Relaxed structures from a DFT study of gaseous RhH(PF3)4; name: hydridotetrakis(trifluorophosphine)rhodium

They can include metastable forms and fragments. An ion may have rearranged or come apart. Learned potentials proposed many of the starting structures.

The neutral form of RhH(PF3)4 (12 F, 1 H, 4 P and 1 Rh atoms, singlet), relaxed in ωB97X-D3(BJ):
18
pbc="F F F"
Rh 0.153 -0.091 -0.198
H 1.048 -0.63 -1.4
F -2.632 0.481 1.402
P -1.087 0.649 1.482
F -1.031 2.16 1.848
F -0.857 0.052 2.9
F 3.19 -0.597 0.897
P 2.122 0.502 0.597
F 3.032 1.44 -0.257
F 2.211 1.276 1.956
F -1.823 2.201 -1.462
P -0.724 1.139 -1.804
F 0.21 2.051 -2.661
F -1.459 0.432 -2.988
F -1.058 -2.883 -1.363
P -0.438 -2.212 -0.097
F 0.648 -3.295 0.196
F -1.505 -2.676 0.951

The cation of RhH(PF3)4 (12 F, 1 H, 4 P and 1 Rh atoms, charge +1, doublet), relaxed in ωB97X-D3(BJ):
18
pbc="F F F"
Rh 0.328 -0.385 0.093
H 1.284 -1.103 -0.949
F -2.414 0.121 1.896
P -0.948 0.569 1.755
F -1.118 2.1 1.665
F -0.441 0.41 3.2
F 3.379 0.034 1.115
P 2.219 0.799 0.463
F 2.891 1.386 -0.788
F 2.132 2.046 1.364
F -1.997 1.169 -1.572
P -0.481 0.879 -1.592
F 0.089 2.305 -1.729
F -0.299 0.343 -3.02
F -1.296 -2.408 -1.829
P -0.888 -2.241 -0.355
F -0.197 -3.581 -0.066
F -2.242 -2.442 0.348

The anion of RhH(PF3)4 (12 F, 1 H, 4 P and 1 Rh atoms, charge -1, doublet), relaxed in ωB97X-D3(BJ):
18
pbc="F F F"
Rh -0.248 0.229 -0.223
H -0.873 1.308 -1.287
F 1.734 -2.192 0.415
P 0.745 -1.398 1.376
F 0.878 -2.564 2.549
F 1.808 -0.472 2.116
F -1.052 -1.484 -2.887
P -1.373 -1.255 -1.352
F -1.442 -2.799 -0.973
F -2.934 -1.077 -1.566
F 1.963 0.715 -2.55
P 1.659 0.889 -1.004
F 2.014 2.433 -0.959
F 3.08 0.391 -0.512
F -2.76 1.771 1.207
P -1.21 1.45 1.303
F -1.22 1.094 2.854
F -0.77 2.961 1.49
